Relaxed surfaces of NiGe (Cmcm)

Miller indices refer to the conventional cell with roughly a = 2.9 Å, b = 9.3 Å, c = 3.8 Å. A slab's termination, or an adsorbate's site, needn't be the most stable one. Unless it was free, the lattice is the bulk crystal's, which may come from another functional.

A (010) slab (4 Ge and 4 Ni atoms), relaxed in RPBE:
8
Lattice="3.0412 0 0 0 3.8919 0 0 0 21.3392" pbc="T T F"
Ge 0 2.919 7.099
Ni 1.521 0.973 7.545
Ni 1.521 2.919 9.225
Ge 0 0.973 9.61
Ge 1.521 2.919 11.729
Ni 0 0.973 12.115
Ni 0 2.919 13.794
Ge 1.521 0.973 14.241

A (010) slab with H added as an adsorbate (16 Ge, 1 H and 16 Ni atoms), relaxed in RPBE with the first 16 atoms held:
33
Lattice="6.0825 3.8919 0 -6.0825 3.8919 0 0 0 21.3392" pbc="T T F"
Ge -3.041 2.919 5.849
Ge 0 2.919 5.849
Ge 3.041 2.919 5.849
Ge 0 6.811 5.849
Ni -1.521 0.973 6.295
Ni 1.521 0.973 6.295
Ni -1.521 4.865 6.295
Ni 1.521 4.865 6.295
Ni -4.562 2.919 7.975
Ni -1.521 2.919 7.975
Ni 1.521 2.919 7.975
Ni 4.562 2.919 7.975
Ge 0 0.973 8.36
Ge -3.041 4.865 8.36
Ge 0 4.865 8.36
Ge 3.041 4.865 8.36
Ge -1.579 2.925 10.449
Ge -1.463 6.817 10.449
Ge -4.562 2.922 10.463
Ge 1.521 2.929 10.455
Ni -0.051 1 10.897
Ni -2.99 4.892 10.897
Ni -0.059 4.85 10.898
Ni 3.1 4.85 10.898
Ni -3.209 2.924 12.609
Ni -0.309 2.924 12.585
Ni 3.35 2.924 12.585
Ni 0.168 6.816 12.609
Ge 1.521 1.222 12.889
Ge 1.521 4.631 12.887
Ge -1.521 0.979 13.116
Ge -1.52 4.871 13.116
H -4.562 2.942 13.603

A (010) slab with H added as an adsorbate (16 Ge, 1 H and 16 Ni atoms), relaxed in RPBE with the first 16 atoms held:
33
Lattice="6.0825 3.8919 0 -6.0825 3.8919 0 0 0 21.3392" pbc="T T F"
Ge -3.041 2.919 5.849
Ge 0 2.919 5.849
Ge 3.041 2.919 5.849
Ge 0 6.811 5.849
Ni -1.521 0.973 6.295
Ni 1.521 0.973 6.295
Ni -1.521 4.865 6.295
Ni 1.521 4.865 6.295
Ni -4.562 2.919 7.975
Ni -1.521 2.919 7.975
Ni 1.521 2.919 7.975
Ni 4.562 2.919 7.975
Ge 0 0.973 8.36
Ge -3.041 4.865 8.36
Ge 0 4.865 8.36
Ge 3.041 4.865 8.36
Ge -4.562 2.942 10.452
Ge -1.521 2.919 10.538
Ge 1.521 2.896 10.452
Ge 4.562 2.919 10.538
Ni 0.01 0.973 10.839
Ni -3.052 4.865 10.839
Ni 0.062 4.865 10.88
Ni 2.98 4.865 10.88
Ni 0.137 2.879 12.546
Ni 2.904 2.879 12.546
Ni -3.179 2.959 12.546
Ni 0.137 6.851 12.546
Ge -1.519 0.973 12.93
Ge -1.523 4.865 12.93
Ge 1.521 4.865 13.086
Ge 1.521 0.973 13.441
H 1.521 0.973 15.021

A (010) slab with CO added as an adsorbate (1 C, 16 Ge, 16 Ni and 1 O atoms), relaxed in RPBE with the first 16 atoms held:
34
Lattice="6.0825 3.8919 0 -6.0825 3.8919 0 0 0 21.3392" pbc="T T F"
Ge -3.041 2.919 5.849
Ge 0 2.919 5.849
Ge 3.041 2.919 5.849
Ge 0 6.811 5.849
Ni -1.521 0.973 6.295
Ni 1.521 0.973 6.295
Ni -1.521 4.865 6.295
Ni 1.521 4.865 6.295
Ni -4.562 2.919 7.975
Ni -1.521 2.919 7.975
Ni 1.521 2.919 7.975
Ni 4.562 2.919 7.975
Ge 0 0.973 8.36
Ge -3.041 4.865 8.36
Ge 0 4.865 8.36
Ge 3.041 4.865 8.36
Ge -4.52 2.999 10.455
Ge -1.479 2.988 10.472
Ge 1.479 2.988 10.472
Ge 4.52 2.999 10.455
Ni -3.035 4.943 10.847
Ni 3.035 4.943 10.847
Ni 0 0.885 11.015
Ni 0 5.096 11.005
Ni -2.993 2.994 12.52
Ni 0 2.989 12.511
Ni 2.993 2.994 12.52
Ge -1.577 1.061 12.988
Ge 1.577 1.061 12.988
Ge -1.571 4.924 12.983
Ge 1.571 4.924 12.983
Ni 0 6.885 13.23
C 0 6.896 15.017
O 0 6.899 16.174

A (010) slab with CO added as an adsorbate (1 C, 16 Ge, 16 Ni and 1 O atoms), relaxed in RPBE with the first 16 atoms held:
34
Lattice="6.0825 3.8919 0 -6.0825 3.8919 0 0 0 21.3392" pbc="T T F"
Ge -3.041 2.919 5.849
Ge 0 2.919 5.849
Ge 3.041 2.919 5.849
Ge 0 6.811 5.849
Ni -1.521 0.973 6.295
Ni 1.521 0.973 6.295
Ni -1.521 4.865 6.295
Ni 1.521 4.865 6.295
Ni -4.562 2.919 7.975
Ni -1.521 2.919 7.975
Ni 1.521 2.919 7.975
Ni 4.562 2.919 7.975
Ge 0 0.973 8.36
Ge -3.041 4.865 8.36
Ge 0 4.865 8.36
Ge 3.041 4.865 8.36
Ge -4.528 2.937 10.412
Ge 1.486 2.939 10.41
Ge 4.564 2.934 10.411
Ge -1.522 2.939 10.497
Ni 0.101 1.02 10.949
Ni 2.941 4.911 10.948
Ni -3.144 4.856 10.953
Ni 0.098 4.856 10.953
Ni 2.63 2.939 12.578
Ni 0.413 6.831 12.572
Ni -2.824 2.939 12.79
Ni -0.243 2.936 12.79
Ge 4.561 4.5 12.808
Ge -1.522 5.272 12.819
Ge 1.518 0.995 13.228
Ge 1.516 4.883 13.228
C -1.536 2.934 14.226
O -1.531 2.931 15.41

A (010) slab (16 Ge and 16 Ni atoms), relaxed in RPBE with the first 16 atoms held:
32
Lattice="6.0825 3.8919 0 -6.0825 3.8919 0 0 0 21.3392" pbc="T T F"
Ge -3.041 2.919 5.849
Ge 0 2.919 5.849
Ge 3.041 2.919 5.849
Ge 0 6.811 5.849
Ni -1.521 0.973 6.295
Ni 1.521 0.973 6.295
Ni -1.521 4.865 6.295
Ni 1.521 4.865 6.295
Ni -4.562 2.919 7.975
Ni -1.521 2.919 7.975
Ni 1.521 2.919 7.975
Ni 4.562 2.919 7.975
Ge 0 0.973 8.36
Ge -3.041 4.865 8.36
Ge 0 4.865 8.36
Ge 3.041 4.865 8.36
Ge -4.559 3.005 10.479
Ge -1.518 3.005 10.477
Ge 1.518 3.005 10.477
Ge 4.559 3.005 10.479
Ni 0 1.055 10.867
Ni -3.042 4.951 10.866
Ni 0 4.954 10.866
Ni 3.042 4.951 10.866
Ni -3.029 3 12.547
Ni 0 3 12.545
Ni 3.029 3 12.547
Ni 0 6.892 12.548
Ge -1.52 1.053 12.997
Ge 1.52 1.053 12.997
Ge -1.521 4.95 12.996
Ge 1.521 4.95 12.996
